Relaxed crystal structures

Ru3AlSb4 (P4/nmm), relaxed in r2SCAN+rVV10:
{"group": "P4/nmm", "origin": 2, "cell": {"a": 3.117, "c": 31.824}, "sites": [["Ru", "2c", 0.25, 0.25, 0.1032], ["Ru", "2c", 0.25, 0.25, 0.6004], ["Ru", "2c", 0.25, 0.25, 0.6944], ["Al", "2c", 0.25, 0.25, 0.3527], ["Sb", "2c", 0.25, 0.25, 0.2555], ["Sb", "2c", 0.25, 0.25, 0.4498], ["Sb", "2c", 0.25, 0.25, 0.8435], ["Sb", "2c", 0.25, 0.25, 0.9503]]}

Ru3AlSb4 (Cmc21), relaxed in r2SCAN+rVV10:
{"group": "Cmc2_1", "cell": {"a": 3.154, "b": 32.271, "c": 5.995}, "sites": [["Ru", "4a", 0, -0.0036, 0], ["Ru", "4a", 0, 0.0944, 0.5885], ["Ru", "4a", 0, 0.6984, 0.0898], ["Al", "4a", 0, 0.5401, 0.768], ["Sb", "4a", 0, 0.5562, 0.2597], ["Sb", "4a", 0, 0.6254, 0.8997], ["Sb", "4a", 0, 0.1683, 0.4064], ["Sb", "4a", 0, 0.2274, 0.7699]]}

Ru3AlSb4 (P2/m), relaxed in r2SCAN+rVV10:
{"group": "P2/m", "cell": {"a": 6.202, "b": 3.137, "c": 15.915, "beta": 93.82}, "sites": [["Ru", "1a", 0, 0, 0], ["Ru", "1g", 0.5, 0, 0.5], ["Ru", "2m", 0.0768, 0, 0.4117], ["Ru", "2n", 0.4595, 0.5, 0.7919], ["Al", "2n", 0.2004, 0.5, 0.5373], ["Sb", "2m", 0.1397, 0, 0.7324], ["Sb", "2m", 0.2109, 0, 0.1506], ["Sb", "2n", 0.306, 0.5, 0.9419], ["Sb", "2n", 0.3823, 0.5, 0.3602]]}

Ru3AlSb4 (P2/m), no spin, relaxed in r2SCAN+rVV10:
{"group": "P2/m", "cell": {"a": 6.145, "b": 3.148, "c": 31.993, "beta": 93.93}, "sites": [["Ru", "1a", 0, 0, 0], ["Ru", "1c", 0, 0, 0.5], ["Ru", "2m", 0.4207, 0, 0.0454], ["Ru", "2m", 0.8487, 0, 0.0857], ["Ru", "2n", 0.3848, 0.5, 0.1881], ["Ru", "2m", 0.9258, 0, 0.2917], ["Ru", "2n", 0.4629, 0.5, 0.3959], ["Al", "2n", 0.7082, 0.5, 0.0206], ["Al", "2n", 0.1218, 0.5, 0.0603], ["Sb", "2n", 0.543, 0.5, 0.1126], ["Sb", "2m", 0.063, 0, 0.1581], ["Sb", "2m", 0.7144, 0, 0.2168], ["Sb", "2n", 0.2322, 0.5, 0.2628], ["Sb", "2n", 0.62, 0.5, 0.321], ["Sb", "2m", 0.1355, 0, 0.3667], ["Sb", "2m", 0.7899, 0, 0.4251], ["Sb", "2n", 0.3063, 0.5, 0.4708]]}

Ru3AlSb4 (P2/m), relaxed in r2SCAN+rVV10:
{"group": "P2/m", "cell": {"a": 6.563, "b": 3.163, "c": 14.993, "beta": 93.35}, "sites": [["Ru", "1a", 0, 0, 0], ["Ru", "1g", 0.5, 0, 0.5], ["Ru", "2m", 0.4449, 0, 0.0953], ["Ru", "2n", 0.9755, 0.5, 0.299], ["Al", "2n", 0.7141, 0.5, 0.0284], ["Sb", "2m", 0.0881, 0, 0.1695], ["Sb", "2n", 0.6004, 0.5, 0.2232], ["Sb", "2n", 0.3428, 0.5, 0.3728], ["Sb", "2m", 0.8508, 0, 0.4259]]}

Ru3AlSb4 (P2/m), relaxed in r2SCAN+rVV10:
{"group": "P2/m", "cell": {"a": 6.652, "b": 3.149, "c": 73.334, "beta": 89.76}, "sites": [["Ru", "1a", 0, 0, 0], ["Ru", "1c", 0, 0, 0.5], ["Ru", "2m", 0.4002, 0, 0.0176], ["Ru", "2m", 0.8012, 0, 0.0357], ["Ru", "2m", 0.1927, 0, 0.0529], ["Ru", "2m", 0.5952, 0, 0.0707], ["Ru", "2m", 0.0185, 0, 0.0902], ["Al", "2n", 0.7006, 0.5, 0.0091], ["Al", "2n", 0.0989, 0.5, 0.0265], ["Al", "2n", 0.4984, 0.5, 0.0442], ["Al", "2n", 0.8976, 0.5, 0.0631], ["Al", "2n", 0.3041, 0.5, 0.0783], ["Ru", "2n", 0.5185, 0.5, 0.1315], ["Ru", "2m", 0.0146, 0, 0.1725], ["Ru", "2n", 0.5131, 0.5, 0.2134], ["Ru", "2m", 0.0112, 0, 0.2544], ["Ru", "2n", 0.5093, 0.5, 0.2953], ["Ru", "2m", 0.0075, 0, 0.3362], ["Ru", "2n", 0.5056, 0.5, 0.3772], ["Ru", "2m", 0.0037, 0, 0.4181], ["Ru", "2n", 0.5019, 0.5, 0.4591], ["Sb", "2m", 0.6586, 0, 0.1053], ["Sb", "2n", 0.1548, 0.5, 0.1164], ["Sb", "2n", 0.8736, 0.5, 0.1466], ["Sb", "2m", 0.3747, 0, 0.1574], ["Sb", "2m", 0.655, 0, 0.1874], ["Sb", "2n", 0.1549, 0.5, 0.1985], ["Sb", "2n", 0.8713, 0.5, 0.2283], ["Sb", "2m", 0.3707, 0, 0.2395], ["Sb", "2m", 0.6517, 0, 0.2692], ["Sb", "2n", 0.1512, 0.5, 0.2804], ["Sb", "2n", 0.8675, 0.5, 0.3102], ["Sb", "2m", 0.367, 0, 0.3214], ["Sb", "2m", 0.648, 0, 0.3511], ["Sb", "2n", 0.1475, 0.5, 0.3623], ["Sb", "2n", 0.8638, 0.5, 0.3921], ["Sb", "2m", 0.3633, 0, 0.4032], ["Sb", "2m", 0.6442, 0, 0.433], ["Sb", "2n", 0.1437, 0.5, 0.4442], ["Sb", "2n", 0.86, 0.5, 0.4739], ["Sb", "2m", 0.3595, 0, 0.4851]]}

Ru3AlSb4 (P-4n2), relaxed in r2SCAN+rVV10:
{"group": "P-4n2", "cell": {"a": 6.226, "c": 15.581}, "sites": [["Ru", "2a", 0, 0, 0], ["Ru", "4e", 0, 0, 0.2997], ["Ru", "2d", 0, 0.5, 0.75], ["Ru", "4h", 0, 0.5, 0.1087], ["Al", "4f", 0.1594, 0.3406, 0.25], ["Sb", "8i", 0.2303, 0.165, 0.4411], ["Sb", "8i", 0.305, 0.3446, 0.6546]]}

Ru3AlSn4 (P-4n2), no spin, relaxed in r2SCAN+rVV10:
{"group": "P-4n2", "cell": {"a": 6.207, "c": 14.85}, "sites": [["Ru", "2a", 0, 0, 0], ["Ru", "4e", 0, 0, 0.3164], ["Ru", "2d", 0, 0.5, 0.75], ["Ru", "4h", 0, 0.5, 0.0871], ["Al", "4f", 0.1687, 0.3313, 0.25], ["Sn", "8i", 0.2683, 0.1558, 0.4428], ["Sn", "8i", 0.3136, 0.3356, 0.656]]}

Ru3AlSb4 (R-3m), relaxed in r2SCAN+rVV10:
{"group": "R-3m", "cell": {"a": 4.358, "c": 28.056}, "sites": [["Ru", "3a", 0, 0, 0], ["Ru", "6c", 0, 0, 0.1984], ["Al", "3b", 0, 0, 0.5], ["Sb", "6c", 0, 0, 0.1014], ["Sb", "6c", 0, 0, 0.2979]]}

Ru3AlSb4 (Pm), relaxed in r2SCAN+rVV10:
{"group": "Pm", "cell": {"a": 5.675, "b": 4.028, "c": 6.758, "beta": 91.15}, "sites": [["Al", "1a", 0.005, 0, 0.204], ["Ru", "1b", 0.4843, 0.5, 0.6911], ["Ru", "1b", 0.9846, 0.5, 0.7794], ["Ru", "1a", 0.4568, 0, 0.2719], ["Sb", "1a", 0.2003, 0, 0.5986], ["Sb", "1b", 0.3118, 0.5, 0.0557], ["Sb", "1b", 0.7762, 0.5, 0.4039], ["Sb", "1a", 0.6986, 0, 0.8894]]}

Ru3AlSb4 (Pm), relaxed in r2SCAN+rVV10:
{"group": "Pm", "cell": {"a": 5.957, "b": 3.172, "c": 32.921, "beta": 89.41}, "sites": [["Ru", "1a", 0.99, 0, 0], ["Ru", "1a", 0.5222, 0, 0.006], ["Al", "1b", 0.254, 0.5, 0.0487], ["Al", "1b", 0.7654, 0.5, 0.0496], ["Ru", "1a", 1.0109, 0, 0.0928], ["Ru", "1a", 0.501, 0, 0.0935], ["Al", "1b", 0.2549, 0.5, 0.137], ["Al", "1b", 0.7582, 0.5, 0.1315], ["Ru", "1a", 0.9944, 0, 0.181], ["Sb", "1b", 0.7085, 0.5, 0.2153], ["Sb", "1a", 0.1868, 0, 0.2527], ["Ru", "1b", 0.4992, 0.5, 0.2839], ["Sb", "1a", 0.8204, 0, 0.3128], ["Sb", "1b", 0.3183, 0.5, 0.3572], ["Ru", "1a", 0.9972, 0, 0.3855], ["Sb", "1b", 0.6787, 0.5, 0.4146], ["Sb", "1a", 0.1747, 0, 0.4586], ["Ru", "1b", 0.4918, 0.5, 0.4873], ["Sb", "1a", 0.8083, 0, 0.5162], ["Sb", "1b", 0.3062, 0.5, 0.5603], ["Ru", "1a", 0.9861, 0, 0.589], ["Sb", "1b", 0.6661, 0.5, 0.6179], ["Sb", "1a", 0.1639, 0, 0.6619], ["Ru", "1b", 0.4802, 0.5, 0.6908], ["Sb", "1a", 0.7976, 0, 0.7195], ["Sb", "1b", 0.2935, 0.5, 0.7635], ["Ru", "1a", 0.974, 0, 0.7928], ["Sb", "1b", 0.6541, 0.5, 0.8207], ["Sb", "1a", 0.1513, 0, 0.8655], ["Ru", "1b", 0.4695, 0.5, 0.8927], ["Sb", "1a", 0.7763, 0, 0.9281], ["Sb", "1b", 0.2694, 0.5, 0.9625]]}

Ru3AlSb4 (Pmn21), relaxed in r2SCAN+rVV10:
{"group": "Pmn2_1", "cell": {"a": 3.138, "b": 31.762, "c": 6.201}, "sites": [["Ru", "2a", 0, 0.0523, 0], ["Ru", "2a", 0, 0.2581, 0.0058], ["Ru", "2a", 0, 0.3022, 0.4138], ["Ru", "2a", 0, 0.3463, 0.8217], ["Ru", "2a", 0, 0.5518, 0.8227], ["Ru", "2a", 0, 0.8437, 0.0045], ["Al", "2a", 0, 0.6792, 0.6078], ["Al", "2a", 0, 0.7165, 0.2197], ["Sb", "2a", 0, 0.1274, 0.1851], ["Sb", "2a", 0, 0.186, 0.8144], ["Sb", "2a", 0, 0.4183, 0.0136], ["Sb", "2a", 0, 0.4768, 0.6426], ["Sb", "2a", 0, 0.6279, 0.0073], ["Sb", "2a", 0, 0.7677, 0.8201], ["Sb", "2a", 0, 0.9188, 0.1835], ["Sb", "2a", 0, 0.977, 0.8159]]}
